Relaxed structures: Cmcm Pd3Te2(010) on P4mm PbTiO3(100)

1 cell of Pd3Te2(010) on 2 of PbTiO3(100), with [100] along [010]; the film is strained by +3.7% and +0.5% in the plane and −2.5% along its normal. The learned potential PET-MAD placed the film on the substrate, for up to three pairs of terminations. DFT then relaxed up to 6 Å on each side of the interface, with the rest of the substrate held and the rest of the film rigid, and the same atoms of each slab alone.

The interface (30 O, 10 Pb, 12 Pd, 8 Te and 10 Ti atoms), relaxed in r2SCAN+rVV10:
70
Lattice="3.8953 0 0 0 8.2659 0 0 0 43.2" pbc="T T F"
O 1.945 2.581 6.534
Pb 0.01 3.959 6.545
O 1.945 6.714 6.534
Pb 0.01 8.092 6.545
O 1.941 0.439 8.394
Ti 1.952 2.214 8.381
O 3.893 2.579 8.413
O 1.941 4.572 8.394
Ti 1.952 6.347 8.381
O 3.893 6.712 8.413
O 1.944 2.558 10.386
Pb 0.008 4.118 10.409
O 1.944 6.691 10.386
Pb 0.008 8.251 10.409
O 1.948 0.443 12.319
Ti 1.948 2.231 12.319
O 0 2.542 12.319
O 1.948 4.576 12.319
Ti 1.948 6.364 12.319
O 0 6.676 12.319
Pb 0 0.016 14.267
O 1.948 2.542 14.267
Pb 0 4.149 14.267
O 1.948 6.676 14.267
O 1.948 0.443 16.215
Ti 1.948 2.231 16.215
O 0 2.542 16.215
O 1.948 4.576 16.215
Ti 1.948 6.364 16.215
O 0 6.676 16.215
Pb 0 0.016 18.162
O 1.948 2.542 18.162
Pb 0 4.149 18.162
O 1.948 6.676 18.162
O 1.95 0.486 20.117
Ti 1.938 2.272 20.105
O 0.004 2.54 20.119
O 1.949 4.558 20.099
Ti 1.942 6.318 20.07
O 0.002 6.68 20.085
Pb 3.865 0.065 21.99
O 1.963 6.689 21.995
O 1.965 2.49 22.127
Pb 3.866 4.187 22.344
Ti 1.876 6.459 23.849
O 0.015 6.638 23.881
O 1.957 0.368 24.03
Ti 1.914 2.153 23.967
O 1.959 4.637 24.001
O 0.022 2.465 24.084
Pd 2.037 5.131 26.329
Pd 2.035 7.998 26.272
Te 2.028 2.446 26.966
Te 0.086 6.58 27.278
Pd 0.085 0.98 28.215
Pd 0.087 3.902 28.229
Pd 0.085 6.559 29.882
Te 2.029 0.374 30.259
Te 2.034 4.477 30.262
Pd 0.082 2.425 30.68
Pd 0.091 5.026 32.305
Pd 0.084 8.089 32.306
Te 0.089 2.423 33.285
Te 2.037 6.557 33.411
Pd 2.036 0.829 34.441
Pd 2.036 4.023 34.437
Pd 2.045 6.557 36.005
Te 0.091 0.403 36.479
Te 0.095 4.448 36.475
Pd 2.042 2.426 36.649

The strained slab of Cmcm Pd3Te2(010) alone (12 Pd and 8 Te atoms), relaxed in r2SCAN+rVV10:
20
Lattice="3.8953 0 0 0 8.2659 0 0 0 24" pbc="T T F"
Pd 2.053 5.046 6.924
Pd 2.053 8.038 6.923
Te 2.049 2.409 7.35
Te 0.105 6.543 7.656
Pd 0.102 0.96 8.692
Pd 0.101 3.857 8.693
Pd 0.11 6.538 10.291
Te 2.054 0.358 10.67
Te 2.054 4.453 10.67
Pd 0.11 2.406 11.126
Pd 0.1 5.006 12.737
Pd 0.093 8.069 12.737
Te 0.098 2.402 13.717
Te 2.046 6.537 13.842
Pd 2.045 0.809 14.872
Pd 2.045 4.003 14.868
Pd 2.054 6.537 16.436
Te 0.1 0.383 16.911
Te 0.104 4.427 16.906
Pd 2.051 2.406 17.08

The interface (30 O, 10 Pb, 12 Pd, 8 Te and 10 Ti atoms), relaxed in r2SCAN+rVV10:
70
Lattice="3.8953 0 0 0 8.2659 0 0 0 44.8" pbc="T T F"
O 0.003 2.51 7.265
O 0.003 6.643 7.265
O 1.948 0.468 7.376
O 1.948 4.601 7.376
Ti 1.946 2.236 7.454
Ti 1.946 6.369 7.454
Pb 0 0.076 9.119
Pb 0 4.209 9.119
O 1.948 2.512 9.264
O 1.948 6.645 9.264
O 1.946 0.462 11.229
Ti 1.941 2.227 11.249
O 0.001 2.549 11.227
O 1.946 4.594 11.229
Ti 1.941 6.36 11.249
O 0.001 6.682 11.227
Pb 0 0.016 13.163
O 1.948 2.542 13.163
Pb 0 4.149 13.163
O 1.948 6.676 13.163
O 1.948 0.443 15.111
Ti 1.948 2.231 15.111
O 0 2.542 15.111
O 1.948 4.576 15.111
Ti 1.948 6.364 15.111
O 0 6.676 15.111
Pb 0 0.016 17.058
O 1.948 2.542 17.058
Pb 0 4.149 17.058
O 1.948 6.676 17.058
O 1.948 0.443 19.006
Ti 1.948 2.231 19.006
O 0 2.542 19.006
O 1.948 4.576 19.006
Ti 1.948 6.364 19.006
O 0 6.676 19.006
Pb 0.001 0.006 20.921
O 1.948 2.546 20.938
Pb 0 4.118 20.921
O 1.948 6.692 20.946
O 1.947 0.422 22.942
Ti 1.948 2.21 22.937
O 0 2.541 22.874
O 1.948 4.584 22.908
Ti 1.948 6.369 22.922
O 0 6.698 22.916
Pb 3.895 4.075 24.726
O 1.947 2.577 24.787
O 1.948 6.701 24.821
Pb 0.003 8.169 24.799
Pd 1.949 5.993 27.059
Pd 1.949 3.121 27.165
Te 1.949 0.445 27.843
Te 0.002 4.603 28.185
Pd 0.001 1.91 29.105
Pd 0.001 7.266 29.093
Pd 0.002 4.585 30.785
Te 1.951 2.494 31.142
Te 1.948 6.673 31.141
Pd 0.002 0.45 31.564
Pd 0.004 3.05 33.189
Pd 3.892 6.114 33.189
Te 0.002 0.447 34.169
Te 1.95 4.582 34.294
Pd 1.95 2.047 35.32
Pd 1.949 7.119 35.324
Pd 1.958 4.581 36.888
Te 0.008 2.472 37.358
Te 0.004 6.693 37.363
Pd 1.956 0.45 37.532

The interface (30 O, 10 Pb, 12 Pd, 8 Te and 10 Ti atoms), relaxed in r2SCAN+rVV10:
70
Lattice="3.8953 0 0 0 8.2659 0 0 0 43.2" pbc="T T F"
O 1.945 2.581 6.511
Pb 0.01 3.959 6.522
O 1.945 6.714 6.511
Pb 0.01 8.092 6.522
O 1.941 0.439 8.371
Ti 1.952 2.214 8.358
O 3.893 2.579 8.39
O 1.941 4.572 8.371
Ti 1.952 6.347 8.358
O 3.893 6.712 8.39
O 1.944 2.558 10.363
Pb 0.008 4.118 10.386
O 1.944 6.691 10.363
Pb 0.008 8.251 10.386
O 1.948 0.443 12.296
Ti 1.948 2.231 12.296
O 0 2.542 12.296
O 1.948 4.576 12.296
Ti 1.948 6.364 12.296
O 0 6.676 12.296
Pb 0 0.016 14.244
O 1.948 2.542 14.244
Pb 0 4.149 14.244
O 1.948 6.676 14.244
O 1.948 0.443 16.192
Ti 1.948 2.231 16.192
O 0 2.542 16.192
O 1.948 4.576 16.192
Ti 1.948 6.364 16.192
O 0 6.676 16.192
Pb 0 0.016 18.139
O 1.948 2.542 18.139
Pb 0 4.149 18.139
O 1.948 6.676 18.139
O 1.947 0.455 20.068
Ti 1.947 2.224 20.064
O 3.895 2.541 20.078
O 1.947 4.594 20.091
Ti 1.946 6.367 20.059
O 0 6.673 20.084
O 1.947 2.51 22.045
O 1.948 6.684 22.031
Pb 3.893 0.066 22.135
Pb 3.893 4.228 22.109
O 1.947 4.601 23.783
O 1.947 0.476 23.864
Ti 1.947 2.232 23.887
Ti 1.944 6.363 23.87
O 0 6.656 24.027
O 3.894 2.563 24.082
Pd 3.875 3.024 26.3
Te 1.929 5.079 26.798
Te 1.929 0.997 26.933
Pd 3.873 7.178 27.119
Pd 3.876 4.586 28.679
Pd 3.876 1.631 28.798
Te 3.872 7.217 29.747
Te 1.928 3.12 29.955
Pd 1.924 0.449 30.885
Pd 1.924 5.736 30.898
Pd 1.927 3.12 32.549
Te 3.874 1.08 32.969
Te 3.877 5.158 32.972
Pd 1.927 7.255 33.333
Pd 1.92 1.674 34.961
Pd 1.919 4.562 34.966
Te 1.924 7.251 35.973
Te 3.866 3.118 36.34
Pd 3.873 0.489 36.724
Pd 3.872 5.748 36.726

The strained slab of Cmcm Pd3Te2(010) alone (12 Pd and 8 Te atoms), relaxed in r2SCAN+rVV10:
20
Lattice="3.8953 0 0 0 8.2659 0 0 0 24" pbc="T T F"
Pd 3.871 3.111 6.856
Te 1.923 1.087 7.088
Te 1.923 5.133 7.087
Pd 3.869 7.243 7.544
Pd 3.87 1.562 9.124
Pd 3.87 4.657 9.125
Te 3.869 7.242 10.145
Te 1.923 3.11 10.287
Pd 1.921 0.469 11.275
Pd 1.921 5.75 11.278
Pd 1.925 3.11 12.903
Te 3.872 1.069 13.323
Te 3.875 5.148 13.326
Pd 1.926 7.244 13.687
Pd 1.919 1.664 15.316
Pd 1.918 4.552 15.32
Te 1.922 7.241 16.327
Te 3.864 3.107 16.694
Pd 3.871 0.478 17.079
Pd 3.871 5.738 17.08
